Relaxed structures: Fm-3m Rh(110) on R-3 ZnSnF6(01-12)

8 cells of Rh(110) on 3 of ZnSnF6(01-12), with [1-10] along [01-1-1]; the film is strained by +2.2% and −1.2% in the plane and +0.1% along its normal. The learned potential PET-MAD placed the film on the substrate, for up to three pairs of terminations. DFT then relaxed up to 6 Å on each side of the interface, with the rest of the substrate held and the rest of the film rigid, and the same atoms of each slab alone.

The interface (F90Rh72Sn15Zn15), relaxed in r2SCAN+rVV10:
192
Lattice="0 5.4848 0 -15.0001 0 0 0 0 44.8" pbc="T T F"
F -11.791 4.758 6.987
F -6.791 4.758 6.987
F -1.791 4.758 6.987
F -13.511 2.898 8.239
F -8.511 2.898 8.239
F -3.511 2.898 8.239
F -14.153 0.159 8.296
F -9.153 0.159 8.296
F -4.153 0.159 8.296
Sn -12.523 4.571 8.731
Sn -7.523 4.571 8.731
Sn -2.523 4.571 8.731
Zn -14.989 1.805 8.931
Zn -9.989 1.805 8.931
Zn -4.989 1.805 8.931
F -11.631 0.788 9.325
F -6.631 0.788 9.325
F -1.631 0.788 9.325
F -10.963 3.456 9.313
F -5.963 3.456 9.313
F -0.963 3.456 9.313
F -13.174 4.374 10.604
F -8.174 4.374 10.604
F -3.174 4.374 10.604
F -14.212 1.616 10.747
F -9.212 1.616 10.747
F -4.212 1.616 10.747
F -11.593 2.421 11.985
F -6.593 2.421 11.985
F -1.593 2.421 11.985
F -10.874 5.192 11.98
F -5.874 5.192 11.98
F -0.874 5.192 11.98
Sn -10 1.39 12.536
Sn -5 1.39 12.536
Sn 0 1.39 12.536
Zn -12.5 4.132 12.536
Zn -7.5 4.132 12.536
Zn -2.5 4.132 12.536
F -13.391 0.372 13.078
F -8.391 0.372 13.078
F -3.391 0.372 13.078
F -14.13 3.082 13.083
F -9.13 3.082 13.083
F -4.13 3.082 13.083
F -10.739 1.165 14.359
F -5.739 1.165 14.359
F -0.739 1.165 14.359
F -11.761 3.894 14.396
F -6.761 3.894 14.396
F -1.761 3.894 14.396
F -13.37 1.977 15.671
F -8.37 1.977 15.671
F -3.37 1.977 15.671
F -14.109 4.687 15.677
F -9.109 4.687 15.677
F -4.109 4.687 15.677
Zn -10 0.927 16.218
Zn -5 0.927 16.218
Zn 0 0.927 16.218
Sn -12.5 3.669 16.218
Sn -7.5 3.669 16.218
Sn -2.5 3.669 16.218
F -10.891 2.651 16.76
F -5.891 2.651 16.76
F -0.891 2.651 16.76
F -11.63 5.361 16.765
F -6.63 5.361 16.765
F -1.63 5.361 16.765
F -13.239 3.444 18.041
F -8.239 3.444 18.041
F -3.239 3.444 18.041
F -14.261 0.689 18.077
F -9.261 0.689 18.077
F -4.261 0.689 18.077
F -11.609 1.481 19.358
F -6.609 1.481 19.358
F -1.609 1.481 19.358
F -10.87 4.256 19.353
F -5.87 4.256 19.353
F -0.87 4.256 19.353
Sn -10 0.462 19.883
Sn -4.999 0.461 19.89
Sn -0.001 0.461 19.89
Zn -12.497 3.202 19.91
Zn -7.497 3.203 19.895
Zn -2.496 3.202 19.913
F -8.413 4.909 20.448
F -14.114 2.131 20.471
F -9.116 2.133 20.465
F -4.111 2.13 20.469
F -13.418 4.904 20.464
F -3.412 4.907 20.458
F -10.788 0.232 21.687
F -5.759 0.233 21.709
F -0.754 0.234 21.714
F -11.766 2.974 21.811
F -6.703 2.951 21.754
F -1.749 2.956 21.808
F -8.314 0.956 23.01
F -9.031 3.768 23.026
F -13.345 0.995 23.118
F -3.343 0.979 23.11
F -14.021 3.79 23.249
F -4.055 3.781 23.164
Zn -9.976 5.431 23.465
Zn -5.017 5.452 23.533
Zn -0.013 5.469 23.535
Sn -7.444 2.674 23.563
Sn -2.446 2.691 23.648
Sn -12.413 2.681 23.658
F -10.807 1.593 24.141
F -5.872 1.617 24.202
F -0.833 1.64 24.246
F -6.538 4.336 24.23
F -11.436 4.333 24.283
F -1.497 4.358 24.271
F -8.403 2.412 25.242
F -3.269 2.412 25.392
F -13.092 2.37 25.462
Rh -11.802 2.214 27.327
Rh -4.294 2.222 27.328
Rh -0.53 2.202 27.317
Rh -0.546 4.944 27.31
Rh -11.778 4.954 27.317
Rh -8.024 4.967 27.334
Rh -4.3 4.963 27.326
Rh -8.029 2.226 27.353
Rh -13.666 0.837 28.561
Rh -9.918 0.847 28.553
Rh -6.154 0.848 28.561
Rh -2.413 0.841 28.556
Rh -13.666 3.586 28.567
Rh -9.914 3.589 28.561
Rh -6.155 3.593 28.569
Rh -2.414 3.587 28.564
Rh -11.791 2.215 29.884
Rh -8.039 2.214 29.875
Rh -4.281 2.215 29.883
Rh -0.538 2.214 29.877
Rh -11.785 4.958 29.871
Rh -8.036 4.959 29.884
Rh -4.284 4.959 29.896
Rh -0.539 4.957 29.873
Rh -13.662 0.845 31.262
Rh -9.913 0.846 31.259
Rh -6.162 0.847 31.26
Rh -2.409 0.846 31.264
Rh -13.662 3.586 31.263
Rh -9.913 3.584 31.261
Rh -6.162 3.583 31.262
Rh -2.409 3.585 31.265
Rh -11.787 2.215 32.581
Rh -8.037 2.215 32.581
Rh -4.287 2.215 32.581
Rh -0.536 2.215 32.581
Rh -11.787 4.958 32.581
Rh -8.037 4.958 32.581
Rh -4.287 4.958 32.581
Rh -0.536 4.958 32.581
Rh -13.662 0.844 33.873
Rh -9.911 0.844 33.873
Rh -6.161 0.844 33.873
Rh -2.411 0.844 33.873
Rh -13.662 3.586 33.873
Rh -9.911 3.586 33.873
Rh -6.161 3.586 33.873
Rh -2.411 3.586 33.873
Rh -11.784 2.216 35.245
Rh -8.034 2.216 35.245
Rh -4.284 2.216 35.245
Rh -0.534 2.216 35.245
Rh -11.784 4.958 35.245
Rh -8.034 4.958 35.245
Rh -4.284 4.958 35.245
Rh -0.534 4.958 35.245
Rh -13.659 0.841 36.603
Rh -9.909 0.841 36.603
Rh -6.159 0.841 36.603
Rh -2.409 0.841 36.603
Rh -13.659 3.583 36.603
Rh -9.909 3.583 36.603
Rh -6.159 3.583 36.603
Rh -2.409 3.583 36.603
Rh -11.783 2.211 37.803
Rh -8.033 2.211 37.803
Rh -4.283 2.211 37.803
Rh -0.533 2.211 37.803
Rh -11.783 4.954 37.803
Rh -8.033 4.954 37.803
Rh -4.283 4.954 37.803
Rh -0.533 4.954 37.803

The strained slab of Fm-3m Rh(110) alone (Rh72), relaxed in r2SCAN+rVV10:
72
Lattice="0 5.4848 0 -15.0001 0 0 0 0 24" pbc="T T F"
Rh -11.78 2.219 6.769
Rh -8.03 2.219 6.769
Rh -4.28 2.219 6.769
Rh -0.53 2.219 6.769
Rh -11.78 4.961 6.769
Rh -8.03 4.961 6.769
Rh -4.28 4.961 6.769
Rh -0.53 4.961 6.769
Rh -13.655 0.848 7.987
Rh -9.905 0.848 7.987
Rh -6.155 0.848 7.987
Rh -2.405 0.848 7.987
Rh -13.655 3.59 7.987
Rh -9.905 3.59 7.987
Rh -6.155 3.59 7.987
Rh -2.405 3.59 7.987
Rh -11.78 2.219 9.32
Rh -8.03 2.219 9.32
Rh -4.28 2.219 9.32
Rh -0.53 2.219 9.32
Rh -11.78 4.962 9.32
Rh -8.03 4.962 9.32
Rh -4.28 4.962 9.32
Rh -0.53 4.962 9.32
Rh -13.655 0.849 10.694
Rh -9.905 0.849 10.694
Rh -6.155 0.849 10.694
Rh -2.405 0.849 10.694
Rh -13.655 3.591 10.694
Rh -9.905 3.591 10.694
Rh -6.155 3.591 10.694
Rh -2.405 3.591 10.694
Rh -11.78 2.22 12.011
Rh -8.03 2.22 12.011
Rh -4.28 2.22 12.011
Rh -0.53 2.22 12.011
Rh -11.78 4.962 12.011
Rh -8.03 4.962 12.011
Rh -4.28 4.962 12.011
Rh -0.53 4.962 12.011
Rh -13.655 0.848 13.303
Rh -9.905 0.848 13.303
Rh -6.155 0.848 13.303
Rh -2.405 0.848 13.303
Rh -13.655 3.59 13.303
Rh -9.905 3.59 13.303
Rh -6.155 3.59 13.303
Rh -2.405 3.59 13.303
Rh -11.777 2.22 14.675
Rh -8.027 2.22 14.675
Rh -4.277 2.22 14.675
Rh -0.527 2.22 14.675
Rh -11.777 4.963 14.675
Rh -8.027 4.963 14.675
Rh -4.277 4.963 14.675
Rh -0.527 4.963 14.675
Rh -13.653 0.845 16.032
Rh -9.903 0.845 16.032
Rh -6.153 0.845 16.032
Rh -2.403 0.845 16.032
Rh -13.653 3.588 16.032
Rh -9.903 3.588 16.032
Rh -6.153 3.588 16.032
Rh -2.403 3.588 16.032
Rh -11.777 2.216 17.232
Rh -8.027 2.216 17.232
Rh -4.277 2.216 17.232
Rh -0.527 2.216 17.232
Rh -11.777 4.958 17.232
Rh -8.027 4.958 17.232
Rh -4.277 4.958 17.232
Rh -0.527 4.958 17.232
